Relaxed point defects in WN4Si2 (P63/mmc)

Each is one defect in a periodic cell, named by the atoms that it adds and removes. Nearby atoms may have rearranged, and its site needn't be the most stable one. Unless it was free, the lattice is the bulk crystal's, which may come from another functional.

One N vacancy (N71Si36W18, net moment 1 μB), relaxed in r2SCAN:
125
Lattice="-8.6922 0 0 4.3461 -7.5277 0 0 0 20.1525" pbc="T T T"
N 0 -6.69 1.507
N -1.448 -4.181 1.511
N 1.448 -4.181 1.511
N -5.795 -1.673 1.507
N -2.897 -1.673 1.507
N 0 -1.674 1.511
N -2.924 -6.676 1.585
N 2.924 -6.676 1.585
N -4.346 -4.212 1.585
Si -1.451 -5.853 2.002
Si 1.451 -5.853 2.002
Si -5.795 -3.349 2.002
Si -2.897 -3.349 2.002
Si 0 -3.346 1.999
Si -7.247 -0.835 2.002
Si -4.346 -0.836 1.997
Si -1.446 -0.835 2.002
Si -4.346 -5.855 2.264
N -1.439 -5.848 3.737
N 1.439 -5.848 3.737
N -5.806 -3.341 3.737
N -2.887 -3.341 3.737
N 0 -3.346 3.736
N -7.245 -0.848 3.737
N -4.346 -0.836 3.732
N -1.447 -0.848 3.737
W -1.458 -7.522 4.978
W 1.458 -7.522 4.978
W -2.894 -5.016 4.965
W 0 -5.018 4.986
W 2.894 -5.016 4.965
W -4.346 -2.52 4.978
W -1.449 -2.509 4.986
W 1.449 -2.509 4.986
W 0 -0.004 4.965
N -4.346 -5.855 6.203
N -1.454 -5.855 6.233
N 1.454 -5.855 6.233
N -5.792 -3.35 6.233
N -2.9 -3.35 6.233
N 0 -3.346 6.235
N -7.246 -0.832 6.233
N -4.346 -0.836 6.223
N -1.446 -0.832 6.233
Si -4.346 -5.855 7.941
Si -1.451 -5.855 7.968
Si 1.451 -5.855 7.968
Si -5.794 -3.347 7.968
Si -2.898 -3.347 7.968
Si 0 -3.346 7.971
Si -7.244 -0.835 7.968
Si -4.346 -0.836 7.959
Si -1.448 -0.835 7.968
N -2.901 -6.689 8.45
N 0 -6.692 8.452
N 2.901 -6.689 8.45
N -4.346 -4.186 8.45
N -1.449 -4.182 8.458
N 1.449 -4.182 8.458
N -5.794 -1.673 8.452
N -2.898 -1.673 8.452
N 0 -1.672 8.458
N -4.346 -5.855 11.605
N -1.449 -5.855 11.604
N 1.449 -5.855 11.604
N -5.795 -3.346 11.604
N -2.897 -3.346 11.604
N 0 -3.346 11.604
N -7.243 -0.836 11.604
N -4.346 -0.836 11.605
N -1.449 -0.836 11.604
Si -2.898 -6.691 12.094
Si 0 -6.691 12.094
Si 2.898 -6.691 12.094
Si -4.346 -4.182 12.094
Si -1.449 -4.182 12.094
Si 1.449 -4.182 12.094
Si -5.795 -1.673 12.094
Si -2.897 -1.673 12.094
Si 0 -1.673 12.094
N -2.897 -6.691 13.829
N 0 -6.691 13.83
N 2.897 -6.691 13.829
N -4.346 -4.182 13.829
N -1.449 -4.182 13.83
N 1.449 -4.182 13.83
N -5.795 -1.673 13.83
N -2.897 -1.673 13.83
N 0 -1.673 13.83
W -2.897 -5.018 15.08
W 0 -5.018 15.081
W 2.897 -5.018 15.08
W -4.346 -2.509 15.08
W -1.449 -2.509 15.081
W 1.449 -2.509 15.081
W -5.795 0 15.08
W -2.897 0 15.08
W 0 0 15.08
N -2.897 -6.692 16.331
N 0 -6.691 16.331
N 2.897 -6.692 16.331
N -4.346 -4.181 16.331
N -1.449 -4.182 16.332
N 1.449 -4.182 16.332
N -5.795 -1.673 16.331
N -2.897 -1.673 16.331
N 0 -1.673 16.332
Si -2.898 -6.691 18.066
Si 0 -6.691 18.066
Si 2.898 -6.691 18.066
Si -4.346 -4.183 18.066
Si -1.449 -4.182 18.067
Si 1.449 -4.182 18.067
Si -5.795 -1.673 18.066
Si -2.897 -1.673 18.066
Si 0 -1.672 18.067
N -4.346 -5.855 18.551
N -1.449 -5.855 18.557
N 1.449 -5.855 18.557
N -5.794 -3.346 18.557
N -2.898 -3.346 18.557
N 0 -3.346 18.556
N -7.243 -0.836 18.557
N -4.346 -0.836 18.556
N -1.449 -0.836 18.557
